Relaxed surfaces of La2O2Cu3 (P-3m1)

Miller indices refer to the conventional cell with roughly a = 4.0 Å, c = 8.1 Å. A slab's termination, or an adsorbate's site, needn't be the most stable one. Unless it was free, the lattice is the bulk crystal's, which may come from another functional.

A (0001) slab (6 Cu, 4 La and 4 O atoms), relaxed in r2SCAN:
14
Lattice="4.116 0 0 -2.058 3.5646 0 0 0 30.577" pbc="T T F"
O 0 2.376 8.039
La 2.058 1.188 8.497
Cu 0 2.376 10.784
Cu 0 0 11.165
Cu 2.058 1.188 11.387
La 0 2.376 13.761
O 2.058 1.188 14.376
O 0 2.376 16.201
La 2.058 1.188 16.816
Cu 0 2.376 19.19
Cu 0 0 19.412
Cu 2.058 1.188 19.793
La 0 2.376 22.08
O 2.058 1.188 22.538

A (0001) slab with H added as an adsorbate (18 Cu, 1 H, 12 La and 12 O atoms), relaxed in r2SCAN with the first 21 atoms held:
43
Lattice="0 7.1291 0 -6.174 3.5646 0 0 0 30.577" pbc="T T F"
O -4.116 2.376 6.789
O 0 2.376 6.789
O -2.058 5.941 6.789
La -2.058 1.188 7.247
La -4.116 4.753 7.247
La 0 4.753 7.247
Cu -4.116 2.376 9.534
Cu 0 2.376 9.534
Cu -2.058 5.941 9.534
Cu 0 0 9.915
Cu -2.058 3.565 9.915
Cu -4.116 7.129 9.915
Cu -2.058 1.188 10.137
Cu -4.116 4.753 10.137
Cu 0 4.753 10.137
La -4.116 2.376 12.511
La 0 2.376 12.511
La -2.058 5.941 12.511
O -2.058 1.188 13.126
O -4.116 4.753 13.126
O 0 4.753 13.126
O -4.119 2.378 14.948
O 0 2.373 14.948
O -2.055 5.943 14.948
La -2.062 1.191 15.56
La 0 4.748 15.56
La -4.112 4.755 15.56
Cu -4.128 2.383 18.057
Cu 0 2.363 18.057
Cu -2.058 3.565 18.063
Cu -2.046 5.948 18.057
Cu -4.116 7.129 18.063
Cu 0 0 18.269
Cu -2.075 1.198 18.632
Cu 0 4.733 18.632
Cu -4.099 4.763 18.632
La 0 2.229 21.111
La -4.243 2.45 21.111
La -1.931 6.015 21.111
O -2.264 1.307 21.374
O 0 4.515 21.374
O -3.91 4.871 21.374
H 0 0 22.102

A (0001) slab with CH3 added as an adsorbate (1 C, 18 Cu, 3 H, 12 La and 12 O atoms), relaxed in r2SCAN with the first 21 atoms held:
46
Lattice="0 7.1291 0 -6.174 3.5646 0 0 0 30.577" pbc="T T F"
O -4.116 2.376 6.789
O 0 2.376 6.789
O -2.058 5.941 6.789
La -2.058 1.188 7.247
La -4.116 4.753 7.247
La 0 4.753 7.247
Cu -4.116 2.376 9.534
Cu 0 2.376 9.534
Cu -2.058 5.941 9.534
Cu 0 0 9.915
Cu -2.058 3.565 9.915
Cu -4.116 7.129 9.915
Cu -2.058 1.188 10.137
Cu -4.116 4.753 10.137
Cu 0 4.753 10.137
La -4.116 2.376 12.511
La 0 2.376 12.511
La -2.058 5.941 12.511
O -2.058 1.188 13.126
O -4.116 4.753 13.126
O 0 4.753 13.126
O -0.001 2.372 14.948
O -2.056 5.942 14.948
O -4.121 9.507 14.948
La -0.001 4.749 15.563
La -4.114 4.754 15.563
La -2.063 8.319 15.562
Cu -0.001 2.357 18.047
Cu -2.059 3.563 18.042
Cu -2.043 5.949 18.048
Cu -4.117 7.128 18.042
Cu -4.133 9.513 18.049
Cu -0.001 7.128 18.32
Cu -0.001 4.728 18.637
Cu -4.097 4.764 18.637
Cu -2.08 8.328 18.636
La -0.002 2.225 21.092
La -1.929 6.016 21.093
La -4.248 9.58 21.093
O -0.001 4.502 21.315
O -3.9 4.876 21.315
O -2.278 8.442 21.317
C -0.001 0 22.972
H -6.169 4.553 23.468
H -0.861 6.639 23.466
H -5.321 10.193 23.467
